Relaxed structures: P-3m1 Ti2O(0001) on P-3m1 SrMg2As2(0001)

9 cells of Ti2O(0001) on 4 of SrMg2As2(0001), with [1-210] along [11-20]; the film is strained by −0.5% and −0.5% in the plane and +0.4% along its normal. The learned potential PET-MAD placed the film on the substrate, for up to three pairs of terminations. DFT then relaxed up to 6 Å on each side of the interface, with the rest of the substrate held and the rest of the film rigid, and the same atoms of each slab alone.

The interface (24 As, 24 Mg, 27 O, 12 Sr and 54 Ti atoms), relaxed in r2SCAN+rVV10:
141
Lattice="8.804 0 0 -4.402 7.6245 0 0 0 50.4" pbc="T T F"
Mg 2.197 1.274 7.619
Mg 6.599 1.274 7.619
Mg -0.004 5.087 7.619
Mg 4.398 5.087 7.619
As -0.003 2.544 8.205
As 4.399 2.544 8.205
As -2.204 6.356 8.205
As 2.198 6.356 8.205
Sr 0.001 0.004 10.216
Sr 4.403 0.004 10.216
Sr -2.2 3.816 10.216
Sr 2.202 3.816 10.216
As 2.201 1.271 12.135
As 6.603 1.271 12.135
As 0 5.083 12.135
As 4.402 5.083 12.135
Mg 0 2.542 12.941
Mg 4.402 2.542 12.941
Mg -2.201 6.354 12.941
Mg 2.201 6.354 12.941
Mg 2.201 1.271 14.84
Mg 6.603 1.271 14.84
Mg 0 5.083 14.84
Mg 4.402 5.083 14.84
As 0 2.542 15.646
As 4.402 2.542 15.646
As -2.201 6.354 15.646
As 2.201 6.354 15.646
Sr 0 0 17.585
Sr 4.402 0 17.585
Sr -2.201 3.812 17.585
Sr 2.201 3.812 17.585
As 2.201 1.271 19.523
As 6.603 1.271 19.523
As 0 5.083 19.523
As 4.402 5.083 19.523
Mg 0 2.542 20.33
Mg 4.402 2.542 20.33
Mg -2.201 6.354 20.33
Mg 2.201 6.354 20.33
Mg 2.201 1.271 22.228
Mg 6.603 1.271 22.228
Mg 0 5.083 22.228
Mg 4.402 5.083 22.228
As 0.009 2.538 23.007
As 4.391 2.51 23.039
As -2.179 6.379 23.038
As 2.175 6.369 23.05
Sr -2.146 3.78 24.815
Sr -0.023 0.108 24.957
Sr 2.101 3.783 24.966
Sr 4.399 0.003 25.115
As 4.456 5.062 26.102
As 6.444 1.085 27.355
As 0.096 5.322 27.376
Mg -0.352 2.743 27.623
Mg 4.466 2.971 27.613
Mg -2.531 6.107 27.616
Mg 2.685 6.089 27.58
As 2.14 1.328 27.711
Ti 0.31 7.487 29.524
Ti 6.25 2.431 29.877
Ti -1.155 4.84 29.883
Ti 3.177 2.423 30.033
Ti 1.704 4.985 29.975
Ti 4.662 4.963 29.955
Ti -2.702 7.532 30.027
Ti 3.173 7.522 29.957
Ti 0.413 2.351 30.162
Ti 4.73 1.524 32.064
Ti 6.164 4.098 32.142
Ti -1.126 6.634 32.053
Ti 1.749 6.654 32.121
Ti 7.65 1.56 32.183
Ti 0.303 4.09 32.198
Ti 3.218 4.1 32.18
Ti 4.689 6.646 32.179
Ti 1.79 1.543 32.277
O 0.291 0.695 33.508
O 3.277 0.682 33.46
O 6.159 0.712 33.458
O 4.707 3.238 33.461
O -1.185 3.26 33.485
O 1.775 3.264 33.511
O -2.621 5.794 33.458
O 0.291 5.804 33.458
O 3.222 5.799 33.48
Ti 0.298 2.405 34.782
Ti 3.247 2.402 34.775
Ti 6.163 2.405 34.773
Ti 4.705 4.944 34.773
Ti -1.172 4.951 34.772
Ti 1.768 4.953 34.78
Ti -2.628 7.476 34.774
Ti 0.3 7.487 34.776
Ti 3.23 7.483 34.781
Ti 1.774 1.553 37
Ti 4.708 1.553 37
Ti 7.643 1.553 37
Ti 0.306 4.095 37
Ti 3.241 4.095 37
Ti 6.176 4.095 37
Ti -1.161 6.636 37
Ti 1.774 6.636 37
Ti 4.708 6.636 37
O 0.306 0.706 38.304
O 3.241 0.706 38.304
O 6.176 0.706 38.304
O -1.161 3.247 38.304
O 1.774 3.247 38.304
O 4.708 3.247 38.304
O -2.628 5.789 38.304
O 0.306 5.789 38.304
O 3.241 5.789 38.304
Ti 0.308 2.4 39.574
Ti 3.242 2.4 39.574
Ti 6.177 2.4 39.574
Ti -1.16 4.941 39.574
Ti 1.775 4.941 39.574
Ti 4.71 4.941 39.574
Ti -2.627 7.483 39.574
Ti 0.308 7.483 39.574
Ti 3.242 7.483 39.574
Ti 1.771 1.554 41.925
Ti 4.705 1.554 41.925
Ti 7.64 1.554 41.925
Ti 0.303 4.095 41.925
Ti 3.238 4.095 41.925
Ti 6.173 4.095 41.925
Ti -1.164 6.636 41.925
Ti 1.771 6.636 41.925
Ti 4.705 6.636 41.925
O 0.303 0.706 42.817
O 3.238 0.706 42.817
O 6.173 0.706 42.817
O -1.164 3.248 42.817
O 1.771 3.248 42.817
O 4.705 3.248 42.817
O -2.631 5.789 42.817
O 0.303 5.789 42.817
O 3.238 5.789 42.817

The strained slab of P-3m1 Ti2O(0001) alone (27 O and 54 Ti atoms), relaxed in r2SCAN+rVV10:
81
Lattice="8.804 0 0 -4.402 7.6245 0 0 0 25.92" pbc="T T F"
Ti 0.309 2.402 6.535
Ti 3.244 2.402 6.535
Ti 6.179 2.402 6.535
Ti -1.158 4.943 6.535
Ti 1.777 4.943 6.535
Ti 4.711 4.943 6.535
Ti -2.625 7.484 6.535
Ti 0.309 7.484 6.535
Ti 3.244 7.484 6.535
Ti 1.764 1.562 8.73
Ti 4.698 1.562 8.73
Ti 7.633 1.562 8.73
Ti 0.296 4.103 8.73
Ti 3.231 4.103 8.73
Ti 6.166 4.103 8.73
Ti -1.171 6.645 8.73
Ti 1.764 6.645 8.73
Ti 4.698 6.645 8.73
O 0.296 0.715 10.042
O 3.231 0.715 10.042
O 6.165 0.715 10.042
O -1.171 3.256 10.042
O 1.763 3.256 10.042
O 4.698 3.256 10.042
O -2.639 5.798 10.042
O 0.296 5.798 10.042
O 3.231 5.798 10.042
Ti 0.294 2.41 11.35
Ti 3.229 2.41 11.35
Ti 6.164 2.41 11.35
Ti -1.173 4.951 11.35
Ti 1.762 4.951 11.35
Ti 4.696 4.951 11.35
Ti -2.64 7.493 11.35
Ti 0.294 7.493 11.35
Ti 3.229 7.493 11.35
Ti 1.768 1.559 13.573
Ti 4.702 1.559 13.573
Ti 7.637 1.559 13.573
Ti 0.3 4.1 13.573
Ti 3.235 4.1 13.573
Ti 6.17 4.1 13.573
Ti -1.167 6.642 13.573
Ti 1.768 6.642 13.573
Ti 4.702 6.642 13.573
O 0.3 0.711 14.878
O 3.235 0.711 14.878
O 6.17 0.711 14.878
O -1.167 3.253 14.878
O 1.767 3.253 14.878
O 4.702 3.253 14.878
O -2.634 5.794 14.878
O 0.3 5.794 14.878
O 3.235 5.794 14.878
Ti 0.301 2.405 16.148
Ti 3.236 2.405 16.148
Ti 6.171 2.405 16.148
Ti -1.166 4.947 16.148
Ti 1.769 4.947 16.148
Ti 4.703 4.947 16.148
Ti -2.633 7.488 16.148
Ti 0.302 7.488 16.148
Ti 3.236 7.488 16.148
Ti 1.765 1.559 18.498
Ti 4.699 1.559 18.498
Ti 7.634 1.559 18.498
Ti 0.297 4.1 18.498
Ti 3.232 4.1 18.498
Ti 6.167 4.1 18.498
Ti -1.17 6.642 18.498
Ti 1.765 6.642 18.498
Ti 4.699 6.642 18.498
O 0.297 0.711 19.39
O 3.232 0.711 19.39
O 6.167 0.711 19.39
O -1.17 3.253 19.39
O 1.765 3.253 19.39
O 4.699 3.253 19.39
O -2.638 5.794 19.39
O 0.297 5.794 19.39
O 3.232 5.794 19.39

The interface (24 As, 24 Mg, 27 O, 12 Sr and 54 Ti atoms), relaxed in r2SCAN+rVV10:
141
Lattice="8.804 0 0 -4.402 7.6245 0 0 0 50.4" pbc="T T F"
Mg 2.197 1.274 7.632
Mg 6.599 1.274 7.632
Mg -0.004 5.087 7.632
Mg 4.398 5.087 7.632
As -0.003 2.544 8.218
As 4.399 2.544 8.218
As -2.204 6.356 8.218
As 2.198 6.356 8.218
Sr 0.001 0.004 10.229
Sr 4.403 0.004 10.229
Sr -2.2 3.816 10.229
Sr 2.202 3.816 10.229
As 2.201 1.271 12.148
As 6.603 1.271 12.148
As 0 5.083 12.148
As 4.402 5.083 12.148
Mg 0 2.542 12.954
Mg 4.402 2.542 12.954
Mg -2.201 6.354 12.954
Mg 2.201 6.354 12.954
Mg 2.201 1.271 14.853
Mg 6.603 1.271 14.853
Mg 0 5.083 14.853
Mg 4.402 5.083 14.853
As 0 2.542 15.659
As 4.402 2.542 15.659
As -2.201 6.354 15.659
As 2.201 6.354 15.659
Sr 0 0 17.598
Sr 4.402 0 17.598
Sr -2.201 3.812 17.598
Sr 2.201 3.812 17.598
As 2.201 1.271 19.537
As 6.603 1.271 19.537
As 0 5.083 19.537
As 4.402 5.083 19.537
Mg 0 2.542 20.343
Mg 4.402 2.542 20.343
Mg -2.201 6.354 20.343
Mg 2.201 6.354 20.343
Mg 2.201 1.271 22.242
Mg 6.603 1.271 22.242
Mg 0 5.083 22.242
Mg 4.402 5.083 22.242
As 0.011 2.534 23.038
As 4.401 2.534 23.037
As -2.196 6.357 23.037
As 2.204 6.35 23.026
Sr -2.197 3.807 24.983
Sr 2.206 3.82 25.03
Sr 0.014 7.613 25.029
Sr 4.389 7.609 25.024
As 6.602 1.248 26.843
As 0.039 5.092 26.85
As 4.393 5.076 26.836
As 2.197 1.25 27.081
Mg -0.066 2.576 27.759
Mg 4.497 2.572 27.787
Mg -2.183 6.221 27.751
Mg 2.283 6.359 27.948
O 0.484 2.168 29.693
O 3.826 2.177 29.698
O -2.254 6.906 29.685
Ti 2.156 1.21 29.874
O 2.151 4.631 29.935
O 0.717 7.116 29.935
O 3.554 7.098 29.894
O 6.544 2.076 29.995
O -0.809 4.578 29.99
O 5.102 4.572 29.993
Ti 5.053 6.294 30.85
Ti 5.083 1.18 30.878
Ti 8.008 1.177 30.859
Ti 6.551 3.745 30.88
Ti 0.692 3.76 30.881
Ti 3.595 3.762 30.878
Ti -0.77 6.294 30.871
Ti 2.136 6.282 30.985
Ti 0.712 0.373 33.131
Ti 3.583 0.373 33.144
Ti 2.148 2.86 33.145
Ti 6.549 0.358 33.204
Ti -0.788 2.895 33.234
Ti 5.076 2.894 33.244
Ti -2.257 5.446 33.231
Ti 0.675 5.438 33.205
Ti 3.617 5.439 33.202
O 0.682 2.046 34.477
O 3.606 2.045 34.48
O 6.551 2.039 34.495
O -0.781 4.595 34.495
O 2.145 4.573 34.483
O 5.073 4.598 34.493
O -2.258 7.14 34.476
O 0.663 7.141 34.483
O 3.632 7.144 34.481
Ti 2.146 1.203 35.755
Ti 5.081 1.203 35.755
Ti 8.016 1.203 35.755
Ti 0.679 3.745 35.755
Ti 3.614 3.745 35.755
Ti 6.548 3.745 35.755
Ti -0.788 6.286 35.755
Ti 2.146 6.286 35.755
Ti 5.081 6.286 35.755
Ti 0.677 0.354 37.981
Ti 3.611 0.354 37.981
Ti 6.546 0.354 37.981
Ti -0.791 2.895 37.981
Ti 2.144 2.895 37.981
Ti 5.079 2.895 37.981
Ti -2.258 5.437 37.981
Ti 0.677 5.437 37.981
Ti 3.611 5.437 37.981
O 0.674 2.05 39.29
O 3.609 2.05 39.29
O 6.543 2.05 39.29
O -0.793 4.591 39.29
O 2.142 4.591 39.29
O 5.076 4.591 39.29
O -2.26 7.133 39.29
O 0.674 7.133 39.29
O 3.609 7.133 39.29
Ti 2.143 1.203 40.566
Ti 5.078 1.203 40.566
Ti 8.012 1.203 40.566
Ti 0.676 3.744 40.566
Ti 3.611 3.744 40.566
Ti 6.545 3.744 40.566
Ti -0.791 6.286 40.566
Ti 2.143 6.286 40.566
Ti 5.078 6.286 40.566
Ti 0.676 0.358 42.795
Ti 3.611 0.358 42.795
Ti 6.545 0.358 42.795
Ti -0.791 2.899 42.795
Ti 2.143 2.899 42.795
Ti 5.078 2.899 42.795
Ti -2.259 5.441 42.795
Ti 0.676 5.441 42.795
Ti 3.611 5.441 42.795

The strained slab of P-3m1 Ti2O(0001) alone (27 O and 54 Ti atoms), relaxed in r2SCAN+rVV10:
81
Lattice="8.804 0 0 -4.402 7.6245 0 0 0 25.92" pbc="T T F"
O 0.688 2.034 6.559
O 3.623 2.034 6.559
O 6.557 2.034 6.559
O -0.779 4.576 6.559
O 2.155 4.576 6.559
O 5.09 4.576 6.559
O -2.247 7.117 6.559
O 0.688 7.117 6.559
O 3.623 7.117 6.559
Ti 2.153 1.189 7.424
Ti 5.087 1.189 7.424
Ti 8.022 1.189 7.424
Ti 0.685 3.73 7.424
Ti 3.62 3.73 7.424
Ti 6.555 3.73 7.424
Ti -0.782 6.272 7.424
Ti 2.153 6.272 7.424
Ti 5.087 6.272 7.424
Ti 0.679 0.344 9.81
Ti 3.614 0.344 9.81
Ti 6.548 0.344 9.81
Ti -0.788 2.885 9.81
Ti 2.147 2.885 9.81
Ti 5.081 2.885 9.81
Ti -2.255 5.427 9.81
Ti 0.679 5.427 9.81
Ti 3.614 5.427 9.81
O 0.679 2.038 11.084
O 3.614 2.038 11.084
O 6.548 2.038 11.084
O -0.788 4.579 11.084
O 2.147 4.579 11.084
O 5.081 4.579 11.084
O -2.256 7.121 11.084
O 0.679 7.121 11.084
O 3.614 7.121 11.084
Ti 2.147 1.19 12.347
Ti 5.081 1.19 12.347
Ti 8.016 1.19 12.347
Ti 0.679 3.732 12.347
Ti 3.614 3.732 12.347
Ti 6.549 3.732 12.347
Ti -0.788 6.273 12.347
Ti 2.147 6.273 12.347
Ti 5.081 6.273 12.347
Ti 0.677 0.341 14.573
Ti 3.612 0.341 14.573
Ti 6.547 0.341 14.573
Ti -0.79 2.883 14.573
Ti 2.145 2.883 14.573
Ti 5.079 2.883 14.573
Ti -2.257 5.424 14.573
Ti 0.677 5.424 14.573
Ti 3.612 5.424 14.573
O 0.675 2.037 15.881
O 3.609 2.037 15.881
O 6.544 2.037 15.881
O -0.793 4.579 15.881
O 2.142 4.579 15.881
O 5.077 4.579 15.881
O -2.26 7.12 15.881
O 0.675 7.12 15.881
O 3.609 7.12 15.881
Ti 2.144 1.19 17.158
Ti 5.078 1.19 17.158
Ti 8.013 1.19 17.158
Ti 0.676 3.732 17.158
Ti 3.611 3.732 17.158
Ti 6.546 3.732 17.158
Ti -0.791 6.273 17.158
Ti 2.144 6.273 17.158
Ti 5.078 6.273 17.158
Ti 0.677 0.345 19.387
Ti 3.611 0.345 19.387
Ti 6.546 0.345 19.387
Ti -0.791 2.886 19.387
Ti 2.144 2.886 19.387
Ti 5.079 2.886 19.387
Ti -2.258 5.428 19.387
Ti 0.676 5.428 19.387
Ti 3.611 5.428 19.387
